Relaxed surfaces of Ba7Bi4O (C2/m)

Miller indices refer to the conventional cell with roughly a = 18.6 Å, b = 5.9 Å, c = 12.8 Å, beta = 128.2°. A slab's termination, or an adsorbate's site, needn't be the most stable one. Unless it was free, the lattice is the bulk crystal's, which may come from another functional.

A (31-1) slab (42 Ba, 24 Bi and 6 O atoms), relaxed in r2SCAN+rVV10 with the first 26 atoms held:
72
Lattice="12.6371 0 0 -6.1655 19.8495 0 0 0 28.3475" pbc="T T F"
Ba 0.922 9.469 12.082
Ba -2.16 19.394 12.082
Ba -0.186 4.09 12.557
Ba -3.269 14.015 12.557
Ba 8.008 7.963 13.201
Ba 4.925 17.887 13.201
Bi 2.933 2.73 13.456
Bi -0.15 12.655 13.456
Ba 6.415 1.677 14.041
Bi -1.331 7.141 13.987
Ba 3.332 11.601 14.041
Bi -4.414 17.066 13.987
O 2.925 9.241 14.174
O -0.158 19.166 14.174
Ba 2.518 6.881 14.307
Ba -0.565 16.805 14.307
Bi 10.264 1.416 14.361
Bi 7.181 11.341 14.361
Bi 6 5.827 14.891
Bi 2.917 15.751 14.891
Ba 0.925 0.594 15.147
Ba -2.158 10.519 15.147
Ba 9.119 4.467 15.79
Ba 6.036 14.392 15.79
Ba 4.928 9.013 16.265
Ba 1.845 18.938 16.265
Ba 12.328 0.042 8.26
Ba 8.129 4.257 8.592
Ba 5.015 14.213 8.564
Ba 0.79 18.365 8.837
Ba 3.933 8.395 8.991
Bi 11.355 3.216 9.224
Bi 8.219 13.56 9.288
O -4.526 19.702 9.606
Bi 4.121 17.457 9.74
Bi 7.245 7.393 9.816
Ba -0.974 11.969 9.789
Ba 2.33 2.275 9.878
Bi 6.091 1.778 10.045
Ba -1.539 7.45 10.007
Bi 3.177 11.698 10.132
Ba -4.457 17.158 10.131
O -0.851 9.682 10.304
Bi 1.946 6.236 10.634
Bi -1.056 16.313 10.673
Ba 6.644 10.943 10.805
Ba 9.381 1.011 11.065
Ba 5.048 4.932 11.631
Ba 1.945 14.79 11.63
Ba 3.885 3.626 16.717
Ba 0.822 13.616 16.717
Ba -0.448 7.546 17.283
Ba -3.877 17.463 17.543
Bi 6.987 2.321 17.714
Bi 3.824 12.094 17.675
O 3.618 18.725 18.043
Ba 7.224 11.249 18.217
Bi -0.41 16.709 18.215
Ba 10.472 1.107 18.341
Bi 2.842 6.779 18.303
Bi 1.688 1.165 18.532
Ba 6.603 6.282 18.47
Bi -1.353 10.95 18.607
Ba 3.742 16.437 18.559
O 7.294 8.705 18.742
Bi 10.215 5.341 19.123
Bi 7.186 14.847 19.059
Ba 5 0.162 19.356
Ba 1.978 10.042 19.511
Ba 0.804 4.3 19.756
Ba -2.248 14.194 19.784
Ba 9.242 8.515 20.088

A (001) slab (14 Ba, 8 Bi and 2 O atoms), relaxed in r2SCAN+rVV10 with the first 14 atoms held:
24
Lattice="5.8089 0 0 -2.9044 9.1529 0 0 0 34.8078" pbc="T T F"
Ba 0 0 12.471
O 2.904 0 12.471
Ba 2.904 4.9 13.847
Bi 0 3.111 14.578
Ba 2.904 0.562 14.803
Bi 2.904 7.673 15.787
Ba 0 6.131 17.042
Ba 0 1.53 17.766
Bi 0 9.142 19.021
Ba 2.904 7.099 20.005
Bi 0 4.55 20.23
Ba 2.904 2.762 20.961
Ba 0 7.662 22.337
O 2.904 7.662 22.337
Ba 2.904 3.381 8.212
Bi 0 1.628 9.075
Ba 0 8.589 10.116
Bi 2.904 6.119 10.42
Ba 0 4.342 11.214
Ba 0 3.319 23.594
Bi 2.904 1.542 24.388
Ba 2.904 8.226 24.692
Bi 0 6.034 25.733
Ba 2.904 4.28 26.596

A (201) slab (21 Ba, 12 Bi and 3 O atoms), relaxed in r2SCAN+rVV10 with the first 12 atoms held:
36
Lattice="5.8089 0 0 2.9044 19.4953 0 0 0 28.5177" pbc="T T F"
Ba 5.809 13.643 12.532
Ba 2.904 0.735 12.966
Bi 2.904 4.109 13.236
Ba 2.904 7.707 13.42
Bi 2.904 11.558 14.016
Ba 2.904 15.308 14.259
O 5.809 15.308 14.259
Bi 2.904 19.058 14.502
Ba 5.809 3.414 15.098
Bi 5.809 7.012 15.281
Ba 5.809 10.386 15.552
Ba 5.809 16.973 15.986
Ba 5.805 1.794 8.259
Ba 5.79 8.508 8.252
Bi 5.811 11.759 8.612
Ba 5.799 15.062 8.663
Bi 2.902 0.154 9.332
O 5.551 3.728 9.555
Ba 3.011 3.88 9.759
Bi 2.883 7.409 9.886
Ba 2.904 11.312 10.317
Bi 2.897 14.915 10.647
Ba 2.904 18.21 10.922
Ba 5.843 5.45 11.376
Ba 2.871 5.671 17.142
Ba 2.905 12.406 17.596
Bi 2.912 15.702 17.871
Ba 2.905 19.304 18.201
Bi 5.83 3.712 18.632
Ba 5.703 7.241 18.759
O 3.162 7.393 18.963
Bi 5.812 10.967 19.186
Ba 5.819 15.555 19.855
Bi 5.807 18.857 19.906
Ba 2.923 2.612 20.266
Ba 2.908 9.326 20.259

A (010) slab (28 Ba, 16 Bi and 4 O atoms), relaxed in r2SCAN+rVV10 with the first 24 atoms held:
48
Lattice="12.4917 0 0 1.2643 14.4584 0 0 0 24.5133" pbc="T T F"
O 0 0 10.804
Ba 2.187 0.986 10.804
Ba 8.4 3.026 10.804
Bi 5.166 4.026 10.804
Ba 1.757 5.19 10.804
Bi 10.451 6.064 10.804
Ba 6.878 7.229 10.804
Bi 3.305 8.394 10.804
Ba 11.999 9.269 10.804
Bi 8.59 10.432 10.804
Ba 5.356 11.432 10.804
Ba 11.569 13.472 10.804
Ba 0 0 13.709
Bi 8.919 1.165 13.709
Ba 5.121 2.039 13.709
Bi 1.712 3.203 13.709
Ba 10.97 4.203 13.709
Ba 4.691 6.243 13.709
O 6.878 7.229 13.709
Ba 9.065 8.215 13.709
Ba 2.786 10.255 13.709
Bi 12.044 11.255 13.709
Ba 8.635 12.419 13.709
Bi 4.837 13.293 13.709
Bi 1.791 3.28 7.828
Ba 11.026 4.106 7.798
Ba 2.73 10.352 7.798
Bi 11.965 11.179 7.828
Bi 8.923 1.276 7.947
Ba 5.01 1.843 7.901
Ba 8.746 12.615 7.901
Bi 4.833 13.183 7.947
Ba 0 0 8.014
Ba 4.752 6.191 8.049
Ba 9.004 8.267 8.049
O 6.878 7.229 8.287
O 0 0 16.227
Ba 2.126 1.038 16.464
Ba 6.878 7.229 16.499
Ba 11.63 13.42 16.464
Ba 1.868 5.386 16.612
Bi 10.446 5.954 16.566
Bi 3.31 8.505 16.566
Ba 11.888 9.073 16.612
Ba 8.344 3.123 16.715
Bi 5.087 3.949 16.685
Bi 8.669 10.509 16.685
Ba 5.412 11.335 16.715

A (001) slab (28 Ba, 16 Bi and 4 O atoms), relaxed in r2SCAN+rVV10 with the first 28 atoms held:
48
Lattice="5.8089 0 0 0 18.3057 0 0 0 35.5326" pbc="T T F"
Ba 0 6.131 12.471
Ba 2.904 15.284 12.471
Ba 0 1.53 13.196
Ba 2.904 10.683 13.196
Bi 0 9.142 14.45
Bi 2.904 18.295 14.45
Ba 2.904 7.099 15.434
Ba 0 16.252 15.434
Bi 0 4.55 15.659
Bi 2.904 13.703 15.659
Ba 2.904 2.762 16.39
Ba 0 11.915 16.39
Ba 0 7.662 17.766
O 2.904 7.662 17.766
O 0 16.814 17.766
Ba 2.904 16.814 17.766
Ba 0 3.408 19.142
Ba 2.904 12.561 19.142
Bi 2.904 1.62 19.874
Bi 0 10.773 19.874
Ba 2.904 8.224 20.098
Ba 0 17.377 20.098
Bi 0 6.181 21.083
Bi 2.904 15.334 21.083
Ba 2.904 4.64 22.337
Ba 0 13.793 22.337
Ba 2.904 0.039 23.062
Ba 0 9.192 23.062
Ba 0 1.121 8.074
O 2.904 1.781 8.328
Ba 2.904 4.294 8.937
Ba 0 13.924 9.229
Bi 2.904 12.35 10.148
Bi 0 3.374 10.437
Ba 0 9.606 10.394
Ba 2.904 0.778 10.533
Bi 0 16.94 10.804
Bi 2.904 7.56 11.022
Bi 0 16.916 24.51
Bi 2.904 7.536 24.729
Ba 0 5.393 25
Bi 2.904 2.796 25.096
Ba 2.904 14.87 25.139
Bi 0 12.126 25.385
Ba 2.904 10.552 26.304
Ba 0 1.876 26.595
O 0 4.389 27.204
Ba 2.904 5.05 27.459

A (110) slab (28 Ba, 16 Bi and 4 O atoms), relaxed in r2SCAN+rVV10 with the first 18 atoms held:
48
Lattice="10.3925 0 0 4.2503 18.729 0 0 0 26.5802" pbc="T T F"
Bi 5.303 7.404 11.397
Bi 7.428 16.768 11.397
Ba 7.208 4.02 11.723
Ba 9.333 13.384 11.723
Bi 8.655 0.749 12.157
Bi 10.78 10.114 12.157
Ba 1.832 7.076 12.53
Ba 3.957 16.44 12.53
Ba 4.568 1.116 13.29
Ba 6.694 10.48 13.29
O 2.435 2.15 13.658
O 4.56 11.514 13.658
Ba 10.694 3.184 14.025
Ba 12.82 12.548 14.025
Ba 5.164 6.588 14.786
Ba 7.289 15.953 14.786
Bi 6.608 3.551 15.159
Bi 8.733 12.915 15.159
Ba 7.032 18.657 8.089
O 2.398 10.523 8.601
Ba 10.97 11.72 8.552
O 0.903 1.002 8.737
Ba 9.169 2.031 8.798
Ba 3.527 5.195 9.277
Ba 5.534 14.309 9.415
Bi 5.124 2.083 9.456
Bi 7.262 11.489 9.631
Ba 8.519 8.266 10.187
Bi 10.498 4.906 10.429
Ba 3.764 10.525 10.435
Ba 10.727 17.501 10.354
Bi 12.547 14.357 10.48
Ba 1.66 1.563 11.166
Ba 10.188 9.367 15.43
Ba 8 0.413 15.811
Bi 3.876 15.661 15.934
Bi 1.724 6.279 15.956
Ba 5.18 12.18 16.106
Ba 3.269 2.782 16.287
Bi 9.013 18.08 16.763
Bi 6.859 8.863 16.93
Ba 11.068 14.96 17.032
Ba 8.923 5.13 17.261
Bi 10.494 2.11 17.535
Bi 12.262 11.479 17.629
Ba 3.448 8.502 18.049
Ba 5.706 17.849 18.054
Ba 8.887 11.398 18.237

A (110) slab (28 Ba, 16 Bi and 4 O atoms), relaxed in r2SCAN+rVV10 with the first 18 atoms held:
48
Lattice="10.3925 0 0 4.2503 18.729 0 0 0 26.5802" pbc="T T F"
Ba 7.208 4.02 11.355
Ba 9.333 13.384 11.355
Bi 8.655 0.749 11.789
Bi 10.78 10.114 11.789
Ba 1.832 7.076 12.162
Ba 3.957 16.44 12.162
Ba 4.568 1.116 12.922
Ba 6.694 10.48 12.922
O 2.435 2.15 13.29
O 4.56 11.514 13.29
Ba 10.694 3.184 13.658
Ba 12.82 12.548 13.658
Ba 5.164 6.588 14.418
Ba 7.289 15.953 14.418
Bi 6.608 3.551 14.791
Bi 8.733 12.915 14.791
Ba 8.055 0.28 15.225
Ba 10.18 9.644 15.225
Ba 8.877 2.328 8.221
O 0.293 1.108 8.285
Ba 10.675 11.526 8.617
Ba 5.667 14.516 8.823
Ba 3.421 4.993 8.965
Bi 7.237 11.478 9.172
Bi 5.121 2.113 9.291
Ba 10.622 17.644 9.818
Ba 8.402 8.099 9.886
Bi 12.657 14.109 9.985
Ba 1.682 1.083 10.093
Bi 10.41 5.019 10.12
Ba 3.943 10.844 10.834
Bi 5.211 7.332 10.986
Bi 7.457 16.531 11.013
Bi 1.785 6.332 15.594
Bi 3.788 15.862 15.567
Ba 3.052 2.82 15.746
Bi 6.978 8.645 16.46
Ba 5.313 12.581 16.487
Bi 8.981 18.284 16.596
Ba 8.986 5.565 16.694
Ba 11.017 14.749 16.762
Bi 12.267 11.551 17.29
Bi 10.151 2.186 17.408
Ba 3.574 8.671 17.616
Ba 5.579 17.877 17.758
Ba 6.713 2.138 17.963
O 6.702 12.556 18.295
Ba 8.511 11.336 18.359

A (001) slab (21 Ba, 12 Bi and 3 O atoms), relaxed in r2SCAN+rVV10 with the first 14 atoms held:
36
Lattice="5.8089 0 0 -2.9044 9.1529 0 0 0 44.6741" pbc="T T F"
Ba 0 6.131 17.042
Ba 0 1.53 17.766
Bi 0 9.142 19.021
Ba 2.904 7.099 20.005
Bi 0 4.55 20.23
Ba 2.904 2.762 20.961
Ba 0 7.662 22.337
O 2.904 7.662 22.337
Ba 0 3.408 23.713
Bi 2.904 1.62 24.445
Ba 2.904 8.224 24.669
Bi 0 6.181 25.653
Ba 2.904 4.64 26.908
Ba 2.904 0.039 27.633
Ba 2.904 3.406 8.188
Bi 0 1.649 9.023
Ba 0 8.563 10.002
Bi 2.904 6.1 10.434
Ba 0 4.334 11.223
O 2.904 0.006 12.331
Ba 0 0.032 12.371
Ba 2.904 4.879 13.898
Bi 0 3.086 14.606
Ba 2.904 0.517 14.7
Bi 2.904 7.688 15.757
Bi 2.904 7.635 28.917
Ba 0 5.653 29.974
Bi 2.904 3.084 30.068
Ba 0 1.291 30.776
Ba 2.904 6.138 32.303
O 0 6.165 32.343
Ba 2.904 1.837 33.451
Bi 0 0.07 34.24
Ba 0 6.76 34.672
Bi 2.904 4.521 35.651
Ba 0 2.765 36.486
